Relaxed point defects in Ti5MoN6 (C2/m)

Each is one defect in a periodic cell, named by the atoms that it adds and removes. Nearby atoms may have rearranged, and its site needn't be the most stable one. Unless it was free, the lattice is the bulk crystal's, which may come from another functional.

Sb in place of one Ti atom (Mo8N48SbTi39), relaxed in r2SCAN:
96
Lattice="-3.4411 0 9.7811 10.4048 0 0.0003 -5.2024 9.0152 -0.0002" pbc="T T T"
Ti 5.221 0.021 0.015
Sb 0.01 3.026 0.011
Ti 5.199 3.033 0.011
Ti 5.194 5.961 0.012
Ti 2.586 7.567 0.036
Ti 7.732 1.422 0.068
Ti 2.705 4.541 0.097
N 8.768 0.001 1.167
N 0.863 1.536 1.209
N 6.029 1.549 1.234
N 3.447 2.917 1.156
N -1.731 3.004 1.226
N 0.884 4.521 1.236
N 6.109 4.51 1.219
N -1.747 6.032 1.177
N 3.465 6.092 1.218
N -4.336 7.475 1.208
N 0.839 7.467 1.22
N -1.701 8.998 1.223
Ti 4.309 1.526 2.438
Mo 4.288 4.485 2.403
Ti -3.402 6.013 2.445
Ti 4.323 7.549 2.433
Mo 1.807 8.999 2.372
Ti -0.878 1.418 2.499
Ti 1.856 2.997 2.501
Ti 6.905 3.018 2.457
Ti 1.782 6.047 2.468
Ti -0.887 7.496 2.463
Mo -3.462 8.988 2.516
Mo -0.905 4.581 2.597
N 5.214 0.015 3.668
N 2.658 1.548 3.71
N 7.819 1.542 3.689
N 0.035 2.953 3.662
N 5.23 2.977 3.7
N -2.694 4.494 3.712
N 2.555 4.526 3.702
N 5.221 6.034 3.663
N 0.067 6.107 3.713
N -2.543 7.451 3.709
N 2.637 7.485 3.709
N -5.25 9 3.712
Ti 0.903 1.47 4.829
Ti 0.831 4.517 4.84
Ti -4.281 7.563 4.83
Ti 3.46 0.016 4.858
Ti 6.068 1.469 4.941
Ti -1.715 3.056 4.889
Ti 3.484 3.072 4.907
Ti -4.266 4.517 4.948
Ti -1.718 5.927 4.89
Ti 3.486 5.956 4.893
Ti 0.846 7.556 4.947
Ti -6.911 9.005 4.914
N 1.753 0.015 6.117
N 4.319 1.519 6.082
N -0.851 1.555 6.084
N -3.469 2.95 6.117
N 1.738 2.977 6.086
N -0.744 4.5 6.076
N 4.424 4.526 6.074
N 1.751 6.032 6.12
N -3.5 6.109 6.069
N -6.073 7.474 6.075
N -0.887 7.473 6.075
N 1.808 9.001 6.067
Mo -2.535 4.578 7.193
Ti -2.559 1.419 7.286
Ti 2.648 1.518 7.343
Ti 0.061 3.008 7.321
Ti 5.118 3.009 7.288
Ti -5.22 6.036 7.303
Ti -2.545 7.488 7.317
Ti 2.64 7.549 7.345
Mo 0.055 8.981 7.31
Mo 2.703 4.484 7.37
Ti -0.031 6.016 7.35
Mo -5.262 9.009 7.389
N 0.939 1.537 8.556
N 6.108 1.557 8.58
N 3.514 2.915 8.624
N -1.703 3.002 8.559
N -4.32 4.521 8.555
N 0.873 4.5 8.556
N -1.687 6.031 8.606
N 3.501 6.09 8.57
N 0.902 7.445 8.582
N -4.285 7.482 8.557
N -7.007 9.012 8.615
N -1.735 8.997 8.556
Ti -0.763 1.411 9.71
Ti 4.265 4.537 9.685
Ti -6.031 7.567 9.749
Ti 1.738 8.951 9.747
Ti -3.437 6.084 9.774

Sb in place of one Mo atom (Mo7N48SbTi40), relaxed in r2SCAN:
96
Lattice="-3.4411 0 9.7811 10.4048 0 0.0003 -5.2024 9.0152 -0.0002" pbc="T T T"
Ti 5.233 0.029 0.005
Ti 2.607 1.423 0.003
Ti 7.802 1.464 0.017
Ti 5.189 3.071 0.001
Ti 2.607 4.508 0.005
Ti 5.19 5.947 0
Ti -2.604 7.554 0.019
Ti 2.609 7.596 0.001
Ti -5.168 8.989 0.01
N 3.521 0.003 1.189
N 8.722 0 1.19
N 6.045 1.539 1.183
N 0.848 1.557 1.195
N -1.732 3.004 1.231
N 3.461 2.96 1.18
N 0.872 4.51 1.22
N 6.123 4.508 1.212
N -1.732 6.014 1.232
N 3.461 6.058 1.179
N -4.361 7.476 1.182
N 0.849 7.464 1.196
Mo 1.739 0.007 2.441
Ti -0.857 1.407 2.446
Ti 4.344 1.503 2.445
Ti 6.86 2.966 2.438
Sb -0.856 4.509 2.449
Mo 4.342 4.509 2.446
Ti -3.545 6.051 2.436
Ti 4.345 7.513 2.445
Ti -0.857 7.611 2.446
Mo 1.741 9.011 2.449
Ti 1.828 2.961 2.452
Ti 1.829 6.057 2.453
N 5.168 0.005 3.706
N 2.645 1.539 3.712
N 7.84 1.554 3.692
N 0.018 3.001 3.662
N 5.228 2.962 3.712
N -2.587 4.51 3.677
N 2.566 4.508 3.682
N 0.018 6.017 3.661
N 5.228 6.056 3.712
N -2.567 7.467 3.691
N 2.647 7.476 3.712
N -5.235 9.014 3.705
Ti 3.46 0.028 4.891
Ti 6.082 1.426 4.891
Ti 0.889 1.464 4.88
Ti 3.501 3.069 4.896
Ti -4.319 4.508 4.893
Ti 3.5 5.949 4.897
Ti -4.324 7.592 4.893
Ti 0.891 7.555 4.877
Ti 3.455 8.991 4.885
Ti -1.758 2.993 4.999
Ti 0.957 4.509 4.98
Ti -1.757 6.026 5
N 7.004 0.005 6.107
N -0.855 1.534 6.095
N 4.331 1.548 6.087
N 1.732 2.941 6.103
N -3.5 2.958 6.091
N -0.789 4.509 6.094
N 4.403 4.51 6.1
N -3.498 6.06 6.092
N 1.732 6.078 6.102
N -6.074 7.473 6.088
N -0.856 7.481 6.094
N -3.399 9.014 6.105
Mo 0.025 0.007 7.332
Ti -2.578 1.536 7.339
Ti 2.625 1.49 7.34
Ti 5.225 3.016 7.311
Mo -2.579 4.507 7.325
Mo 2.625 4.51 7.326
Ti -5.181 6.002 7.311
Ti -2.578 7.487 7.339
Ti 2.625 7.527 7.34
Mo 0.017 9.008 7.328
Ti 0.021 3.007 7.368
Ti 0.022 6.011 7.367
N -1.754 0.005 8.566
N 0.918 1.547 8.589
N 6.099 1.528 8.574
N 3.515 2.947 8.571
N -1.66 2.964 8.581
N -4.36 4.509 8.579
N 0.851 4.509 8.568
N -1.662 6.053 8.579
N 3.516 6.073 8.572
N -4.305 7.487 8.575
N 0.918 7.474 8.589
N -1.756 9.014 8.568
Ti -3.398 2.995 9.677
Ti 4.294 4.509 9.698
Ti -3.399 6.024 9.677

Sb in place of one N atom (Mo8N47SbTi40), relaxed in r2SCAN:
96
Lattice="-3.4411 0 9.7811 10.4048 0 0.0003 -5.2024 9.0152 -0.0002" pbc="T T T"
Ti 5.197 3.054 0.047
Ti -2.566 4.518 0.091
Ti 2.656 4.517 0.056
Ti 5.177 5.937 0.081
Sb 0.861 1.496 1.244
N 6.043 1.535 1.203
N -1.781 2.974 1.206
N 3.48 2.957 1.182
N 6.143 4.498 1.215
N 0.886 4.577 1.214
N -1.744 6.072 1.193
N 3.437 6.087 1.19
N -4.325 7.447 1.243
N 0.857 7.504 1.206
N -1.678 8.993 1.2
N 3.466 8.982 1.156
Ti 4.307 1.486 2.437
Mo 4.362 4.547 2.415
Ti 1.778 6.064 2.427
Ti 4.326 7.502 2.429
Mo 6.958 0.051 2.481
Ti -1.207 1.438 2.525
Ti 6.905 2.985 2.475
Ti 1.945 3.27 2.538
Mo -0.929 4.525 2.521
Ti -3.418 5.969 2.477
Ti -0.9 7.467 2.454
Mo -3.284 8.847 2.708
N 2.672 1.594 3.719
N 0.039 3 3.711
N 5.203 2.985 3.703
N -2.678 4.47 3.728
N 0.076 6.029 3.702
N 5.237 6.058 3.707
N 2.638 7.483 3.711
N -5.244 8.995 3.693
N -0.034 9.013 3.695
N 7.731 1.579 3.812
N 2.64 4.617 3.769
N -2.495 7.297 3.786
Ti 0.89 1.469 4.813
Ti -1.758 8.978 4.825
Ti 8.656 0 4.88
Ti 6.075 1.48 4.897
Ti -1.681 3.058 4.885
Ti -4.285 4.516 4.936
Ti -1.67 5.919 4.861
Ti -4.276 7.532 4.859
Ti 0.874 7.547 4.866
Ti 3.485 3.054 4.965
Ti 0.94 4.504 4.988
Ti 3.467 5.985 4.963
N 1.793 0.009 6.09
N -0.86 1.53 6.068
N 4.35 1.521 6.122
N 1.746 2.944 6.075
N -3.477 2.96 6.106
N -0.834 4.478 6.123
N 4.44 4.534 6.078
N -3.47 6.058 6.116
N 1.711 6.071 6.085
N -6.062 7.521 6.115
N -0.861 7.462 6.105
N 1.763 9.007 6.084
Ti -2.585 1.49 7.307
Ti 2.613 1.511 7.304
Ti 0.083 2.961 7.308
Ti 5.218 3.081 7.344
Mo 2.665 4.528 7.273
Ti -5.217 6.021 7.339
Ti 0.037 5.966 7.336
Ti -2.579 7.517 7.32
Ti 2.547 7.488 7.31
Mo 0.043 0.042 7.381
Mo -2.662 4.508 7.39
Mo 0.053 8.978 7.403
N 6.092 1.61 8.536
N -1.639 2.987 8.532
N 0.883 7.318 8.545
N -6.995 8.983 8.523
N 3.443 0.001 8.552
N 1.064 1.577 8.552
N 3.519 2.998 8.576
N 0.89 4.482 8.56
N -4.465 4.612 8.552
N -1.687 6.031 8.566
N 3.49 6.053 8.588
N -4.289 7.475 8.567
Ti -0.648 1.418 9.492
Ti 1.567 8.9 9.498
Ti -3.432 3.25 9.552
Ti -3.426 5.989 9.737
Ti -0.84 7.533 9.703
Ti -6.057 7.565 9.747
Ti 1.778 0.002 9.753
Ti 4.349 1.472 9.751
